Relaxed structures from a DFT study of these cases:
- the reaction N-H* + Ru(tmm)(CO)3 → N-Ru(CO)3(tmm·H)* (Ru(tmm)(CO)3 = tricarbonyl(trimethylenemethane)ruthenium) at a full inhibitor layer of hexafluoroacetylacetone (enol) (bound by Hhfac + NH2* → C5HO2F6* + NH3; 1.7 per nm²), less one molecule per cell, on amorphous Si3N4 with 4.3 NH2 and 4.3 NH per nm²
- the reaction Ru(tmm)(CO)3 → Ru(tmm)(CO)2* + CO (Ru(tmm)(CO)3 = tricarbonyl(trimethylenemethane)ruthenium) at a full inhibitor layer of hexafluoroacetylacetone (enol) (bound by Hhfac + NH2* → C5HO2F6* + NH3; 1.7 per nm²), less one molecule per cell, on amorphous Si3N4 with 4.3 NH2 and 4.3 NH per nm²
- tricarbonyl(trimethylenemethane)ruthenium adsorbed on a full inhibitor layer of hexafluoroacetylacetone (enol) (bound by Hhfac + NH2* → C5HO2F6* + NH3; 1.7 per nm²), less one molecule per cell, on amorphous Si3N4 with 4.3 NH2 and 4.3 NH per nm²
- the reaction [C5HF6O2]* + Ru(tmm)(CO)3 → [C5HF6O2]Ru(tmm)(CO)2* + CO (Ru(tmm)(CO)3 = tricarbonyl(trimethylenemethane)ruthenium) at a full inhibitor layer of hexafluoroacetylacetone (enol) (bound by Hhfac + NH2* → C5HO2F6* + NH3; 1.7 per nm²), less one molecule per cell, on amorphous Si3N4 with 4.3 NH2 and 4.3 NH per nm²
- the reaction Ru(tmm)(CO)3 → Ru(tmm)(CO)2* + CO (Ru(tmm)(CO)3 = tricarbonyl(trimethylenemethane)ruthenium) at a full inhibitor layer of hexafluoroacetylacetone (enol) (bound by Hhfac + NH2* → C5HO2F6* + NH3; 1.7 per nm²) on amorphous Si3N4 with 4.3 NH2 and 4.3 NH per nm²
- the reaction [C5HF6O2]* + Ru(tmm)(CO)3 → [C5HF6O2]Ru(tmm)(CO)2* + CO (Ru(tmm)(CO)3 = tricarbonyl(trimethylenemethane)ruthenium) at a full inhibitor layer of hexafluoroacetylacetone (enol) (bound by Hhfac + NH2* → C5HO2F6* + NH3; 1.7 per nm²) on amorphous Si3N4 with 4.3 NH2 and 4.3 NH per nm²
- tricarbonyl(trimethylenemethane)ruthenium adsorbed on a full inhibitor layer of hexafluoroacetylacetone (enol) (bound by Hhfac + NH2* → C5HO2F6* + NH3; 1.7 per nm²) on amorphous Si3N4 with 4.3 NH2 and 4.3 NH per nm²
- the reaction N-H* + Ru(tmm)(CO)3 → N-Ru(CO)3(tmm·H)* (Ru(tmm)(CO)3 = tricarbonyl(trimethylenemethane)ruthenium) at a full inhibitor layer of hexafluoroacetylacetone (enol) (bound by Hhfac + NH2* → C5HO2F6* + NH3; 1.7 per nm²) on amorphous Si3N4 with 4.3 NH2 and 4.3 NH per nm²

They can include metastable forms and reference structures, such as a clean host or a free molecule. Learned potentials proposed many of the starting structures, and made any amorphous part.

A slab (C11F6H33N45O4RuSi31), relaxed in r2SCAN+rVV10 with the first 39 atoms held:
131
Lattice="10.7284 0 0 0.5929 10.8538 0 0 0 27.5" pbc="T T F"
H 2.188 4.547 6
H 5.754 2.33 6.18
H 10.494 4.261 6.169
H 3.997 7.335 6.398
H 6.981 8.052 6.417
H 3.483 2.948 6.589
H 6.258 10.457 6.727
H 5.228 4.859 6.786
Si 1.007 4.577 6.898
H 1.956 8.568 7.009
H 10.335 1.802 7.178
N 3.734 6.919 7.282
Si 5.192 1.868 7.478
N 3.711 2.662 7.536
N 8.811 6.255 7.483
H 2.967 10.382 7.474
N 5.474 0.144 7.553
H 8.732 0.884 7.605
H 11.187 8.916 7.608
N 0.959 6.191 7.706
Si 7.428 7.49 7.714
N 8.138 0.096 7.828
Si 4.791 5.75 7.882
Si 2.231 7.385 7.867
N 10.335 8.554 8.019
N 1.193 3.546 8.275
Si 10.277 6.88 8.401
N 3.258 10.443 8.433
Si 10.619 2.415 8.501
N 6.178 6.616 8.522
Si 6.697 0.455 8.707
N 6.376 2.136 8.839
Si 2.889 3.427 8.774
Si 9.291 9.658 8.783
Si 8.696 4.95 8.914
N 7.897 8.588 8.904
N 9.094 3.269 8.985
N 3.942 4.813 9.137
N 2.371 7.853 9.543
Si 2.264 0.796 9.616
N 0.541 1.134 9.558
Si 3.485 9.258 9.629
Si 7.499 3.029 9.84
N 9.792 5.976 9.782
N 7.276 4.741 9.894
N 3.072 2.266 10.007
N 4.98 8.629 9.991
Si 6.638 8.919 10.037
Si 6.424 6.2 10.216
N 7.106 10.531 10.344
N 9.648 10.515 10.315
Si 3.922 5.091 10.827
N 3.423 10.559 10.813
Si 10.528 0.261 10.891
Si 1.969 7.061 11.103
N 7.024 7.596 11.109
N 5.011 6.282 11.236
N 2.298 5.338 11.281
Si 10.028 5.749 11.435
N 7.798 2.459 11.459
Si 8.428 10.325 11.511
Si 3.664 2.455 11.631
N 4.64 3.796 11.611
Si 4.715 7.94 11.611
N 0.968 9.682 11.617
N 10.513 4.107 11.753
N 0.385 7.047 11.761
N 3.044 7.992 12.132
N 4.749 1.271 12.24
Si 4.4 10.707 12.249
N 10.501 1.36 12.262
Si 9.439 2.782 12.27
Si 1.417 4.255 12.372
Si 10.644 8.569 12.429
N 8.97 8.852 12.369
H 5.095 4.017 12.494
N 8.73 6.023 12.512
Si 6.469 1.771 12.553
N 2.222 2.713 12.598
Si 7.919 7.507 12.553
N 5.256 9.276 12.584
Si 2.156 9.351 12.83
N 7.386 0.372 12.889
Si 1.29 1.39 13.174
H 8.562 5.312 13.216
N 2.944 10.837 13.314
H 5.835 9.131 13.405
H 7.934 10.702 13.75
N 6.228 2.868 13.831
N 9.088 3.24 13.902
N 0.882 8.802 13.878
N 1.24 4.841 13.979
N 7.038 7.658 14.03
H 0.932 5.797 14.098
H 7.002 3.412 14.184
H 9.907 3.667 14.333
H 6.346 6.957 14.266
H 8.764 2.497 14.508
H 5.529 2.655 14.528
H 1.984 4.628 14.628
H 0.999 8.125 14.618
O 4.543 5.692 14.734
O 0.825 1.719 14.773
H 7.6 7.861 14.846
F 5.877 10.388 15.342
F 9.293 0.271 15.403
C 4.203 4.823 15.417
F 4.187 9.046 15.609
O 3.756 1.623 15.674
C 0.8 0.922 15.818
C 3.219 0.55 15.942
C 4.75 10.182 16.026
C 1.866 0.326 16.387
C 10.127 0.702 16.361
F 9.626 1.863 16.824
Ru 3.795 3.567 16.757
C 1.96 3.938 17.009
H 6.652 3.911 17
H 6.227 2.125 17.136
H 2.29 10.42 17.14
C 5.942 3.156 17.318
O 0.879 4.216 17.29
F 5.089 10.006 17.325
F 10.694 10.67 17.364
H 5.192 5.6 18.039
C 5.055 3.453 18.391
C 4.533 4.8 18.357
H 4.312 1.426 18.583
C 4.066 2.476 18.705
H 3.784 5.082 19.088
H 3.322 2.709 19.455
